Relaxed point defects in BaNaSb (P-62m)

Each is one defect in a periodic cell, named by the atoms that it adds and removes. Nearby atoms may have rearranged, and its site needn't be the most stable one. Unless it was free, the lattice is the bulk crystal's, which may come from another functional.

One Sb vacancy (Ba18Na18Sb17, charge +3), loosely relaxed in r2SCAN:
53
Lattice="0 0 10.1326 12.8073 7.3943 0 0 14.7886 0" pbc="T T T"
Na 3.575 5.682 0.001
Na 11.669 8.846 0.002
Na 10.37 15.048 0.001
Ba 6.065 4.318 2.542
Sb 4.273 7.402 2.537
Ba 9.25 7.366 2.534
Ba 6.027 10.494 2.502
Ba 1.796 11.722 2.497
Sb 0.012 14.773 2.531
Ba 4.982 14.774 2.499
Sb 8.533 14.775 2.534
Ba 10.292 17.882 2.537
Ba 1.874 2.977 2.695
Ba 0.761 7.524 2.69
Ba 10.179 11.679 2.704
Sb 8.537 4.931 5.065
Na 3.298 5.629 5.064
Na 6.327 7.385 5.061
Na 11.76 9.103 5.056
Na 3.334 9.24 5.066
Sb 0.022 9.914 5.065
Sb 8.479 9.854 5.063
Sb 4.266 12.325 5.062
Sb 12.805 12.323 5.066
Na 7.405 13.058 5.063
Na 2.069 14.676 5.065
Na 10.553 14.833 5.06
Na 7.525 16.569 5.063
Sb 4.311 17.216 5.079
Na 11.768 20.403 5.061
Ba 1.887 2.983 7.429
Ba 0.76 7.529 7.426
Ba 10.184 11.675 7.42
Ba 6.054 4.319 7.582
Sb 4.268 7.398 7.589
Ba 9.248 7.366 7.595
Ba 6.025 10.482 7.629
Ba 1.802 11.714 7.631
Sb 0.007 14.783 7.59
Ba 4.983 14.781 7.623
Sb 8.543 14.774 7.594
Ba 10.298 17.882 7.593
Sb 4.118 2.556 10.123
Sb 8.539 4.935 10.124
Na 6.404 7.45 10.127
Na 3.23 9.158 10.125
Sb 0.006 9.685 10.121
Sb 8.689 9.954 10.126
Sb 4.27 12.326 10.127
Na 7.537 13.01 10.13
Na 2.046 14.805 10.123
Na 7.421 16.61 10.129
Na 11.793 20.301 10.128

One Sb vacancy (Ba18Na18Sb17, charge +1), relaxed in r2SCAN:
53
Lattice="0 0 10.1326 12.8073 7.3943 0 0 14.7886 0" pbc="T T T"
Sb -0.001 4.927 0
Sb 8.546 4.934 0.003
Sb 4.273 12.33 0.006
Ba 1.853 3.203 2.516
Ba 6.051 4.303 2.526
Ba 0.693 7.391 2.519
Sb 4.27 7.405 2.53
Ba 9.105 7.396 2.534
Ba 6.061 10.503 2.527
Ba 1.873 11.557 2.526
Ba 10.32 11.712 2.52
Ba 5.002 14.791 2.525
Sb 8.548 14.763 2.527
Ba 10.302 17.849 2.526
Sb 4.267 2.468 5.058
Sb 0.009 4.922 5.062
Na 3.252 5.633 5.093
Na 6.3 7.398 5.096
Na 3.256 9.154 5.096
Na 11.756 9.218 5.09
Sb 8.543 9.857 5.061
Sb 4.265 12.329 5.064
Na 7.518 12.999 5.064
Na 2.112 14.79 5.096
Na 10.597 14.779 5.06
Na 7.52 16.554 5.064
Sb 12.802 17.259 5.058
Sb 8.544 19.715 5.062
Na 11.757 20.356 5.097
Ba 1.793 3.101 7.601
Ba 6.057 4.299 7.595
Ba 0.702 7.392 7.598
Sb 4.274 7.385 7.596
Ba 9.231 7.397 7.598
Ba 6.052 10.489 7.601
Ba 1.797 11.693 7.599
Ba 10.317 11.718 7.602
Sb 0.004 14.783 7.595
Ba 5.001 14.787 7.592
Sb 8.547 14.774 7.593
Ba 10.307 17.852 7.601
Na 3.251 5.639 10.1
Na 6.306 7.398 10.098
Na 3.255 9.155 10.095
Na 11.755 9.218 10.101
Sb -0.001 9.869 10.126
Sb 8.547 9.853 10.129
Na 7.519 13.002 10.125
Na 2.116 14.781 10.095
Na 10.598 14.779 10.122
Na 7.521 16.557 10.118
Sb 4.272 17.253 10.13
Na 11.757 20.365 10.098

One Sb vacancy (Ba18Na18Sb17, charge -1, atomic moments summing to 0.5 μB), relaxed in r2SCAN:
53
Lattice="0 0 10.1326 12.8073 7.3943 0 0 14.7886 0" pbc="T T T"
Na 7.511 12.994 0.005
Na 10.608 14.784 0.004
Na 7.532 16.566 0.005
Na 11.76 9.207 0.099
Na 2.093 14.789 0.097
Na 11.762 20.374 0.098
Ba 1.783 3.08 2.524
Ba 6.056 4.299 2.529
Ba 0.707 7.391 2.53
Sb 4.272 7.39 2.531
Ba 9.249 7.393 2.534
Ba 6.055 10.477 2.532
Ba 1.782 11.704 2.531
Ba 10.332 11.681 2.528
Ba 4.956 14.783 2.522
Sb 8.547 14.778 2.526
Ba 10.34 17.89 2.538
Na 11.76 9.212 4.957
Na 7.514 13.004 5.045
Na 2.093 14.79 4.961
Na 7.513 16.56 5.045
Na 11.761 20.369 4.962
Sb 4.28 2.477 5.072
Sb 0.018 4.947 5.069
Sb 8.519 4.924 5.079
Na 3.251 5.615 5.073
Na 6.316 7.384 5.074
Na 3.24 9.167 5.077
Sb 0.015 9.84 5.077
Sb 8.519 9.859 5.077
Sb 4.273 12.307 5.071
Na 10.605 14.783 5.051
Ba 1.773 3.067 7.597
Ba 6.054 4.309 7.595
Ba 0.713 7.398 7.596
Sb 4.274 7.383 7.597
Ba 9.27 7.396 7.592
Ba 6.049 10.477 7.593
Ba 1.769 11.73 7.595
Ba 10.326 11.697 7.593
Sb 0.002 14.785 7.594
Ba 4.972 14.791 7.596
Sb 8.545 14.778 7.594
Ba 10.328 17.881 7.592
Sb 4.291 2.48 10.112
Sb 0.013 4.947 10.113
Sb 8.528 4.932 10.117
Na 3.254 5.619 10.121
Na 6.322 7.391 10.12
Na 3.248 9.173 10.118
Sb 0.017 9.853 10.12
Sb 8.517 9.853 10.122
Sb 4.28 12.302 10.114

One Sb vacancy (Ba18Na18Sb17, charge +2, atomic moments summing to 0.2 μB), relaxed in r2SCAN:
53
Lattice="0 0 10.1326 12.8073 7.3943 0 0 14.7886 0" pbc="T T T"
Na 11.709 8.959 -0.001
Ba 6.059 4.319 2.542
Sb 4.266 7.391 2.534
Ba 9.245 7.387 2.537
Ba 6.039 10.488 2.519
Ba 1.791 11.713 2.516
Sb 0.007 14.781 2.528
Ba 4.974 14.778 2.516
Sb 8.539 14.776 2.526
Ba 10.309 17.877 2.54
Ba 1.843 3.021 2.639
Ba 0.731 7.484 2.634
Ba 10.228 11.683 2.637
Sb 0.001 4.93 5.062
Sb 8.54 4.931 5.062
Na 3.279 5.623 5.066
Na 6.338 7.392 5.064
Na 11.767 9.134 5.065
Na 3.307 9.211 5.06
Sb 0.019 9.875 5.061
Sb 8.515 9.869 5.063
Sb 4.269 12.325 5.063
Na 7.447 13.046 5.065
Na 2.057 14.713 5.06
Na 10.569 14.815 5.066
Na 7.514 16.573 5.059
Sb 4.273 17.231 5.063
Na 11.773 20.394 5.062
Ba 1.845 3.021 7.492
Ba 0.737 7.488 7.487
Ba 10.235 11.675 7.488
Ba 6.059 4.319 7.586
Sb 4.267 7.393 7.592
Ba 9.247 7.385 7.587
Ba 6.039 10.484 7.611
Ba 1.794 11.711 7.61
Sb 0.004 14.787 7.595
Ba 4.976 14.776 7.607
Sb 8.545 14.778 7.598
Ba 10.309 17.88 7.59
Sb 4.17 2.525 10.13
Sb 8.54 4.93 10.127
Na 3.459 5.66 10.131
Na 6.385 7.431 10.128
Na 3.242 9.164 10.127
Sb 0.004 9.749 10.13
Sb 8.634 9.917 10.131
Sb 4.268 12.326 10.129
Na 7.523 13.009 10.123
Na 2.048 14.795 10.122
Na 10.453 14.949 10.127
Na 7.449 16.598 10.127
Na 11.785 20.33 10.13

One Sb vacancy (Ba18Na18Sb17, charge -2, atomic moments summing to 0.2 μB), relaxed in r2SCAN:
53
Lattice="0 0 10.1326 12.8073 7.3943 0 0 14.7886 0" pbc="T T T"
Na 7.504 12.991 0.001
Na 10.606 14.795 0.001
Na 7.536 16.571 0.001
Na 11.787 9.203 0.12
Na 2.079 14.814 0.121
Na 11.777 20.391 0.117
Ba 1.767 3.045 2.522
Ba 6.057 4.292 2.531
Ba 0.713 7.391 2.539
Sb 4.274 7.381 2.528
Ba 9.29 7.393 2.54
Ba 6.054 10.466 2.521
Ba 1.752 11.75 2.533
Ba 10.334 11.677 2.53
Ba 4.945 14.787 2.519
Sb 8.544 14.788 2.53
Ba 10.351 17.901 2.543
Na 11.757 9.186 4.939
Na 2.078 14.786 4.934
Na 11.761 20.39 4.931
Sb 4.268 2.476 5.074
Sb 0.019 4.936 5.064
Na 3.243 5.599 5.072
Na 6.317 7.373 5.067
Na 3.233 9.156 5.064
Sb 0.02 9.833 5.072
Sb 8.507 9.871 5.071
Sb 4.273 12.304 5.081
Na 7.506 13.006 5.055
Na 10.615 14.788 5.061
Na 7.498 16.558 5.054
Sb 8.505 19.695 5.073
Ba 1.757 3.047 7.63
Ba 6.054 4.303 7.595
Ba 0.711 7.403 7.605
Sb 4.275 7.381 7.595
Ba 9.293 7.402 7.568
Ba 6.047 10.477 7.586
Ba 1.765 11.736 7.593
Ba 10.332 11.682 7.598
Sb 0.006 14.778 7.592
Ba 4.949 14.788 7.598
Sb 8.546 14.786 7.595
Ba 10.344 17.901 7.59
Sb 8.533 4.939 10.115
Sb 0.007 4.967 10.118
Na 3.257 5.614 10.121
Na 6.335 7.39 10.12
Na 3.25 9.175 10.122
Sb 8.524 9.85 10.123
Sb 0.018 9.856 10.112
Sb 4.283 12.296 10.113
Sb 4.312 17.274 10.12

One Ba vacancy (Ba17Na18Sb18, charge -2), relaxed in r2SCAN:
53
Lattice="0 0 10.1326 12.8073 7.3943 0 0 14.7886 0" pbc="T T T"
Sb 8.542 4.936 0.009
Na 6.309 7.402 0.012
Na 11.813 9.173 0.002
Sb 8.537 9.868 0.004
Na 11.816 20.411 0.002
Na 7.38 13.1 0.144
Na 7.382 16.486 0.146
Na 2.309 14.787 0.204
Ba 1.868 3.029 2.528
Ba 5.997 4.227 2.526
Ba 0.627 7.393 2.525
Sb 4.246 7.391 2.531
Ba 9.227 7.397 2.525
Sb 12.776 7.392 2.53
Ba 5.99 10.576 2.526
Ba 10.356 11.688 2.523
Ba 1.875 11.77 2.525
Sb 8.79 14.792 2.527
Ba 10.345 17.911 2.528
Na 2.317 14.787 4.846
Na 7.382 13.101 4.917
Na 7.385 16.486 4.914
Na 6.312 7.395 5.046
Sb 4.248 2.562 5.122
Sb 8.542 4.934 5.058
Na 3.227 5.62 5.079
Na 3.227 9.177 5.079
Na 11.815 9.173 5.063
Sb 8.54 9.867 5.053
Sb 4.246 12.238 5.119
Sb 12.804 12.331 5.072
Na 10.581 14.791 5.087
Sb 12.805 17.255 5.074
Na 11.816 20.412 5.063
Ba 1.779 3.068 7.601
Ba 6.05 4.302 7.6
Ba 0.719 7.399 7.598
Sb 4.272 7.392 7.596
Ba 9.252 7.399 7.599
Ba 6.048 10.502 7.6
Ba 1.783 11.733 7.6
Ba 10.281 11.727 7.599
Sb 0.019 14.786 7.599
Ba 4.927 14.797 7.597
Sb 8.467 14.782 7.594
Ba 10.276 17.863 7.601
Sb 4.248 2.558 10.072
Na 3.226 5.62 10.117
Na 3.23 9.175 10.112
Sb 4.249 12.237 10.071
Sb 12.804 12.333 10.124
Na 10.584 14.793 10.105
Sb 12.805 17.256 10.121

One Ba vacancy (Ba17Na18Sb18, charge -1, atomic moments summing to 0.4 μB), relaxed in r2SCAN:
53
Lattice="0 0 10.1326 12.8073 7.3943 0 0 14.7886 0" pbc="T T T"
Sb 8.533 4.938 0.014
Na 6.309 7.396 0.013
Sb 8.534 9.871 0.008
Na 7.404 13.107 0.141
Na 7.4 16.488 0.147
Na 2.293 14.787 0.207
Ba 1.832 3.045 2.525
Ba 6.017 4.259 2.529
Ba 0.622 7.395 2.525
Sb 4.246 7.397 2.53
Ba 9.229 7.396 2.527
Sb 12.774 7.39 2.531
Ba 6.02 10.539 2.521
Ba 1.837 11.744 2.517
Ba 10.353 11.69 2.522
Sb 8.789 14.793 2.528
Ba 10.339 17.906 2.531
Na 7.42 13.1 4.924
Na 2.266 14.792 4.866
Na 7.407 16.487 4.916
Sb 8.533 4.934 5.049
Na 6.315 7.399 5.043
Sb 8.537 9.876 5.05
Sb 4.247 2.532 5.111
Sb 0.001 4.924 5.075
Na 3.228 5.63 5.068
Na 3.222 9.165 5.064
Na 11.811 9.165 5.068
Sb 0.008 9.868 5.066
Sb 4.256 12.267 5.109
Na 10.582 14.791 5.086
Na 11.811 20.414 5.066
Ba 1.743 3.06 7.609
Ba 6.069 4.308 7.595
Ba 0.719 7.397 7.599
Sb 4.273 7.398 7.594
Ba 9.263 7.404 7.591
Ba 6.08 10.493 7.606
Ba 1.751 11.737 7.609
Ba 10.284 11.732 7.605
Sb 0.016 14.781 7.598
Ba 4.942 14.799 7.603
Sb 8.468 14.786 7.595
Ba 10.272 17.857 7.601
Sb 4.253 2.549 10.071
Sb 0 4.934 10.123
Na 3.225 5.629 10.126
Na 3.227 9.168 10.121
Na 11.812 9.165 10.131
Sb 0.002 9.864 10.122
Sb 4.257 12.254 10.068
Na 10.582 14.791 10.106
Na 11.814 20.416 10.13

One interstitial Sb atom (Ba18Na18Sb19, charge +1), relaxed in r2SCAN:
55
Lattice="0 0 10.1326 12.8073 7.3943 0 0 14.7886 0" pbc="T T T"
Sb 8.655 5.096 0.009
Na 3.274 5.697 0.01
Na 6.401 7.366 0.001
Sb 0.128 9.738 0
Sb 4.39 12.353 0.005
Sb 12.734 12.939 0.024
Na 1.967 14.778 0.008
Na 7.465 16.727 0.001
Na 11.167 7.627 0.052
Ba 1.553 2.994 2.441
Ba 6.025 4.329 2.534
Sb 4.421 7.497 2.527
Ba 4.913 14.87 2.523
Sb 8.472 14.971 2.539
Ba 10.384 17.984 2.539
Ba 6.142 10.608 2.555
Ba 1.926 11.625 2.552
Ba 10.323 11.967 2.644
Sb 0.018 14.496 2.61
Ba 9.231 7.44 2.702
Ba 0.86 7.528 2.673
Na 3.279 5.588 5.049
Sb 4.158 2.513 5.057
Sb 0.049 4.987 5.057
Sb 8.514 4.957 5.069
Na 6.328 7.447 5.076
Na 11.811 9.14 5.09
Na 3.4 9.231 5.069
Sb 0.054 9.898 5.072
Sb 8.589 9.985 5.056
Sb 4.362 12.358 5.07
Na 7.469 13.202 5.058
Na 2.046 14.703 5.064
Na 10.582 14.984 5.057
Na 7.445 16.675 5.063
Na 11.852 20.309 5.075
Ba 9.257 7.455 7.446
Ba 10.297 12.016 7.412
Ba 0.863 7.518 7.472
Ba 1.608 3.01 7.64
Ba 6.027 4.326 7.599
Sb 4.407 7.484 7.609
Ba 6.139 10.601 7.577
Ba 1.923 11.62 7.592
Sb 0.016 14.502 7.561
Ba 4.908 14.878 7.606
Sb 8.454 14.994 7.589
Ba 10.389 17.984 7.596
Sb 11.766 10.34 9.995
Sb 4.161 2.561 10.125
Na 3.363 9.214 10.131
Sb 8.804 10.09 10.129
Na 7.536 13.218 10.128
Na 10.49 15.056 10.121
Na 12.087 19.953 10.128

One interstitial Sb atom (Ba18Na18Sb19, charge +3), loosely relaxed in r2SCAN:
55
Lattice="0 0 10.1326 12.8073 7.3943 0 0 14.7886 0" pbc="T T T"
Sb 0.185 4.88 0.018
Sb 11.074 14.38 0.006
Sb 8.69 14.874 2.422
Ba 6.094 4.292 2.483
Sb 4.379 7.356 2.509
Ba 9.278 7.408 2.492
Ba 6.109 10.424 2.481
Ba 1.901 11.656 2.533
Sb 0.053 14.697 2.493
Ba 4.946 14.724 2.518
Ba 1.857 2.979 2.594
Ba 10.356 11.629 2.563
Ba 0.907 7.327 2.668
Ba 10.473 18.036 2.739
Sb 8.556 4.976 5.023
Na 3.383 5.551 5.042
Na 6.398 7.391 5.039
Na 3.404 9.145 5.036
Sb 0.147 9.829 5.045
Sb 8.592 9.876 5.049
Sb 4.336 12.287 5.033
Na 7.55 12.975 5.037
Na 2.095 14.721 5.037
Na 10.686 14.767 5.043
Na 7.527 16.638 5.031
Sb 4.342 17.192 5.036
Na 11.892 20.509 5.033
Sb 0.056 4.88 5.06
Na 11.811 9.125 5.052
Ba 10.467 18.037 7.316
Ba 0.891 7.338 7.428
Ba 1.851 2.994 7.5
Ba 1.902 11.653 7.538
Ba 10.343 11.682 7.538
Ba 4.965 14.729 7.537
Ba 6.1 4.269 7.585
Sb 4.363 7.352 7.571
Ba 9.275 7.417 7.576
Ba 6.105 10.42 7.591
Sb 0.055 14.69 7.583
Sb 8.596 14.907 7.559
Sb 4.147 2.453 10.103
Na 3.39 5.604 10.114
Na 6.418 7.364 10.099
Na 3.358 9.081 10.111
Na 11.809 9.076 10.101
Sb 8.626 9.872 10.1
Sb 4.295 12.265 10.102
Na 7.638 12.965 10.077
Na 2.072 14.729 10.101
Na 6.969 16.373 10.09
Na 9.551 16.801 10.069
Sb 12.753 16.959 10.127
Sb 8.607 19.655 10.107
Na 11.766 20.386 10.104

One interstitial Sb atom (Ba18Na18Sb19, charge -1), loosely relaxed in r2SCAN:
55
Lattice="0 0 10.1326 12.8073 7.3943 0 0 14.7886 0" pbc="T T T"
Na 3.209 9.173 0.017
Na 7.514 13.209 0.202
Sb 7.455 15.696 2.187
Ba 1.789 3.161 2.512
Ba 6.051 4.177 2.488
Ba 9.189 7.322 2.494
Ba 0.526 7.365 2.529
Sb 4.216 7.374 2.511
Sb 12.802 7.424 2.508
Ba 6.004 10.471 2.51
Ba 10.54 11.229 2.492
Ba 1.69 11.638 2.513
Ba 4.391 14.773 2.528
Ba 10.205 17.789 2.5
Sb 9.77 14.339 2.801
Na 7.637 13.12 4.82
Na 3.193 5.628 5.038
Na 6.281 7.406 5.003
Na 3.214 9.175 5.03
Sb 8.483 9.825 5.034
Na 11.724 20.358 5.017
Sb 4.158 2.489 5.11
Sb 0.029 4.883 5.132
Sb 8.491 4.938 5.06
Na 11.759 9.107 5.126
Sb 0.023 9.884 5.105
Sb 4.237 12.311 5.052
Na 1.962 14.767 5.141
Na 7.402 16.59 5.111
Na 10.81 14.822 5.441
Ba 5.926 4.412 7.521
Ba 1.709 3.035 7.582
Ba 0.782 7.371 7.63
Ba 9.169 7.412 7.561
Sb 4.27 7.471 7.578
Ba 6.059 10.554 7.58
Ba 1.772 11.668 7.594
Ba 10.269 11.702 7.578
Ba 4.967 14.776 7.586
Sb 8.5 14.764 7.573
Ba 10.312 17.928 7.577
Sb 12.724 22.088 7.576
Na 7.373 16.816 9.677
Sb 4.151 2.504 10.028
Sb 0.02 4.883 10.05
Sb 8.487 5.001 10.045
Na 11.769 9.105 10.021
Na 10.622 14.749 10.026
Na 1.96 14.767 10.021
Na 3.215 5.613 10.119
Na 6.278 7.4 10.123
Sb 8.484 9.866 10.103
Sb 4.207 12.292 10.117
Sb 12.772 17.249 10.089
Na 11.717 20.365 10.131

One interstitial Sb atom (Ba18Na18Sb19, charge +2, atomic moments summing to 0.4 μB), relaxed in r2SCAN:
55
Lattice="0 0 10.1326 12.8073 7.3943 0 0 14.7886 0" pbc="T T T"
Sb 4.192 2.569 0.001
Na 3.317 5.701 0.002
Na 6.396 7.367 0.002
Na 11.001 7.51 0.007
Sb 4.373 12.359 0.002
Sb 12.742 12.822 0.014
Na 1.985 14.838 0.002
Na 10.502 15.03 -0.001
Na 7.491 16.716 0
Ba 1.68 3.036 2.526
Ba 6.049 4.339 2.532
Sb 4.403 7.489 2.524
Ba 1.925 11.663 2.541
Ba 4.944 14.86 2.512
Sb 8.487 14.955 2.54
Ba 10.37 17.977 2.534
Ba 6.106 10.617 2.558
Sb 12.796 21.985 2.575
Ba 9.181 7.433 2.725
Ba 0.845 7.527 2.655
Ba 10.299 11.975 2.703
Sb 4.185 2.516 5.06
Sb 8.515 4.946 5.067
Sb 0.052 4.99 5.067
Na 3.285 5.624 5.064
Na 6.292 7.442 5.071
Na 3.371 9.228 5.065
Na 11.814 9.18 5.069
Sb 0.052 9.921 5.063
Sb 8.564 9.993 5.064
Sb 4.339 12.368 5.067
Na 7.451 13.199 5.066
Na 2.073 14.744 5.064
Na 10.574 14.98 5.055
Na 7.451 16.668 5.064
Na 11.816 20.345 5.068
Ba 9.2 7.433 7.4
Ba 10.302 11.981 7.414
Ba 0.837 7.519 7.47
Ba 1.685 3.049 7.598
Ba 6.049 4.345 7.596
Sb 4.389 7.483 7.609
Ba 6.103 10.61 7.578
Ba 1.926 11.661 7.586
Ba 4.942 14.858 7.614
Sb 8.491 14.956 7.589
Ba 10.369 17.975 7.596
Sb 12.802 21.989 7.553
Sb 8.663 5.097 10.127
Na 3.353 9.205 10.13
Sb 0.125 9.727 10.127
Sb 8.857 10.057 10.125
Sb 11.813 10.213 10.102
Na 7.542 13.204 10.131
Na 12.131 19.946 10.115

One interstitial Na atom (Ba18Na19Sb18, charge +1), relaxed in r2SCAN:
55
Lattice="0 0 10.1326 12.8073 7.3943 0 0 14.7886 0" pbc="T T T"
Na 3.232 5.622 0
Na 6.318 7.396 -0.001
Na 3.231 9.165 -0.001
Na 11.771 9.157 0.002
Sb 12.767 12.336 0
Sb 4.281 12.357 0.007
Na 7.866 12.678 0.001
Na 6.204 14.782 0.007
Na 7.862 16.894 0.002
Na 11.769 20.426 0.002
Ba 1.747 3.122 2.514
Ba 6.051 4.32 2.519
Ba 0.7 7.394 2.533
Sb 4.254 7.389 2.526
Ba 6.034 10.483 2.521
Ba 1.763 11.677 2.511
Sb 0.018 14.783 2.531
Sb 8.401 14.78 2.477
Ba 9.247 7.394 2.556
Ba 10.32 11.695 2.572
Ba 10.31 17.895 2.568
Ba 4.745 14.783 2.773
Sb 4.206 2.542 5.066
Sb 8.511 4.919 5.067
Na 3.227 5.644 5.067
Na 6.308 7.394 5.065
Na 3.23 9.151 5.066
Na 11.764 9.188 5.068
Sb 8.512 9.878 5.068
Sb 4.206 12.255 5.063
Sb 12.782 12.353 5.064
Na 7.473 12.998 5.067
Na 1.888 14.789 5.068
Na 10.532 14.787 5.064
Na 7.476 16.584 5.063
Sb 12.782 17.235 5.065
Na 11.764 20.396 5.067
Ba 4.75 14.789 7.362
Ba 1.75 3.116 7.626
Ba 6.048 4.322 7.618
Ba 0.706 7.396 7.599
Sb 4.255 7.388 7.607
Ba 9.249 7.398 7.576
Ba 6.036 10.475 7.623
Ba 1.762 11.684 7.62
Ba 10.321 11.686 7.565
Sb 0.011 14.783 7.602
Ba 10.312 17.904 7.565
Sb 8.404 14.783 7.656
Sb 8.566 5.011 10.131
Sb 8.57 9.778 10.126
Na 2.075 14.787 10.127
Na 10.598 14.791 10.13
Sb 4.286 17.218 10.129
Sb 12.769 17.253 10.132

One interstitial Ba atom (Ba19Na18Sb18, charge +2), loosely relaxed in r2SCAN:
55
Lattice="0 0 10.1326 12.8073 7.3943 0 0 14.7886 0" pbc="T T T"
Sb -0.001 4.917 0.027
Na 6.306 7.328 0.035
Na 2.166 14.672 0.02
Ba 11.778 9.05 0.094
Na 3.255 9.1 0.081
Sb 0.026 9.763 0.076
Sb 8.441 9.875 0.064
Sb 4.284 12.259 0.07
Na 7.407 13.04 0.108
Na 10.571 14.832 0.088
Na 7.519 16.549 0.121
Sb 4.31 17.201 0.139
Sb 8.589 19.697 0.079
Na 11.829 20.184 0.105
Na 3.323 5.641 0.271
Ba 6.095 4.234 2.617
Ba 0.724 7.341 2.595
Ba 9.03 7.273 2.601
Sb 4.344 7.38 2.625
Ba 6.045 10.472 2.635
Ba 1.865 11.552 2.612
Sb 0.116 14.552 2.626
Ba 4.948 14.713 2.629
Sb 8.511 14.783 2.619
Ba 10.356 17.818 2.611
Ba 1.845 3.017 2.693
Ba 10.227 11.817 2.651
Na 11.464 8.87 4.57
Na 3.312 5.635 5.014
Sb 0.03 9.764 5.124
Sb 12.796 12.282 5.121
Na 10.578 14.82 5.132
Na 7.52 16.55 5.112
Sb 4.313 17.217 5.141
Sb 8.577 19.672 5.12
Na 11.831 20.237 5.102
Na 6.306 7.319 5.175
Na 3.254 9.097 5.151
Sb 8.571 9.852 5.169
Sb 4.281 12.257 5.175
Na 7.435 13.03 5.152
Na 2.068 14.726 5.213
Na 12.395 9.887 6.831
Ba 9.18 7.298 7.603
Sb 12.789 21.893 7.642
Ba 6.243 4.186 7.682
Sb 4.238 7.178 7.688
Ba 0.682 7.389 7.65
Ba 5.982 10.373 7.672
Ba 1.827 11.563 7.675
Ba 10.077 11.945 7.691
Ba 4.952 14.746 7.678
Sb 8.472 14.898 7.682
Ba 10.388 17.875 7.667
Ba 2.371 3.662 7.754

One interstitial Ba atom (Ba19Na18Sb18, charge +1, atomic moments summing to 0.3 μB), loosely relaxed in r2SCAN:
55
Lattice="0 0 10.1326 12.8073 7.3943 0 0 14.7886 0" pbc="T T T"
Na 6.307 7.323 0.01
Na 2.138 14.612 0.027
Na 3.272 9.098 0.116
Sb 0.032 9.765 0.132
Sb 8.471 9.876 0.087
Sb 4.309 12.255 0.09
Na 7.448 13.052 0.058
Na 10.58 14.863 0.094
Na 7.512 16.562 0.085
Sb 4.275 17.204 0.136
Sb 8.559 19.69 0.076
Sb 0.019 5.047 0.165
Na 11.823 20.177 0.169
Na 3.319 5.648 0.269
Ba 6.083 4.192 2.645
Ba 8.988 7.271 2.573
Sb 4.389 7.356 2.643
Ba 6.052 10.472 2.627
Ba 1.841 11.594 2.639
Ba 10.195 11.932 2.568
Sb 0.106 14.623 2.638
Sb 8.457 14.847 2.627
Ba 10.348 17.826 2.64
Ba 1.854 3.043 2.702
Ba 0.779 7.387 2.654
Ba 4.925 14.735 2.654
Na 11.301 9.193 4.204
Na 3.303 5.609 5.062
Sb 0.026 9.774 5.133
Sb 8.513 9.864 5.139
Sb 12.775 12.264 5.109
Sb 8.551 19.68 5.141
Na 11.819 20.285 5.085
Na 6.314 7.334 5.208
Na 3.28 9.095 5.151
Sb 4.302 12.252 5.178
Na 7.467 13.025 5.183
Na 2.063 14.625 5.246
Na 10.573 14.828 5.152
Na 7.499 16.545 5.175
Sb 4.257 17.212 5.193
Na 12.563 9.439 6.478
Ba 9.28 7.356 7.597
Ba 6.159 4.207 7.691
Sb 4.205 7.234 7.701
Ba 0.647 7.401 7.685
Ba 6.035 10.402 7.694
Ba 1.897 11.435 7.703
Ba 10.234 11.84 7.653
Sb 0.007 14.2 7.723
Ba 4.947 14.755 7.695
Sb 8.517 14.875 7.689
Ba 10.423 17.939 7.683
Ba 2.17 3.632 7.817
Ba 11.828 9.135 10.12

Sb in place of one Na atom (Ba18Na17Sb19, charge +2), relaxed in r2SCAN:
54
Lattice="0 0 10.1326 12.8073 7.3943 0 0 14.7886 0" pbc="T T T"
Sb 8.483 4.899 0.002
Na 3.212 5.655 -0.001
Na 3.189 9.126 0.001
Sb 4.203 12.449 0.02
Na 7.549 13.054 0.005
Sb 2.182 14.773 0.009
Na 10.621 14.789 0.002
Na 7.545 16.521 0.003
Sb 4.234 17.122 0.017
Ba 0.688 7.402 2.532
Sb 4.267 7.393 2.525
Ba 9.228 7.401 2.502
Ba 10.299 11.724 2.515
Sb 0.091 14.803 2.484
Sb 8.547 14.776 2.54
Ba 10.296 17.838 2.519
Ba 1.78 3.155 2.57
Ba 6.06 4.328 2.578
Ba 6.065 10.464 2.572
Ba 1.767 11.643 2.569
Ba 5.041 14.797 2.668
Sb 4.268 2.487 5.076
Sb 8.535 4.941 5.06
Na 3.228 5.643 5.067
Na 6.313 7.4 5.057
Na 3.225 9.147 5.066
Na 11.751 9.264 5.065
Sb 8.538 9.843 5.06
Sb 4.272 12.303 5.079
Sb 12.798 12.325 5.071
Na 7.556 12.997 5.066
Na 2.085 14.791 5.067
Na 10.604 14.781 5.066
Na 7.548 16.571 5.065
Sb 12.786 17.256 5.065
Na 11.749 20.329 5.062
Ba 5.031 14.792 7.486
Ba 1.771 3.13 7.578
Ba 6.056 4.327 7.551
Ba 0.692 7.401 7.595
Sb 4.27 7.395 7.602
Ba 9.234 7.398 7.611
Ba 6.067 10.472 7.566
Ba 1.758 11.662 7.567
Ba 10.299 11.72 7.608
Sb 0.026 14.793 7.572
Sb 8.539 14.777 7.595
Ba 10.296 17.845 7.607
Sb 0.009 4.925 10.131
Na 6.302 7.396 10.127
Na 11.785 9.225 10.107
Sb 8.487 9.887 10.126
Sb 12.806 17.267 10.129
Na 11.794 20.356 10.116
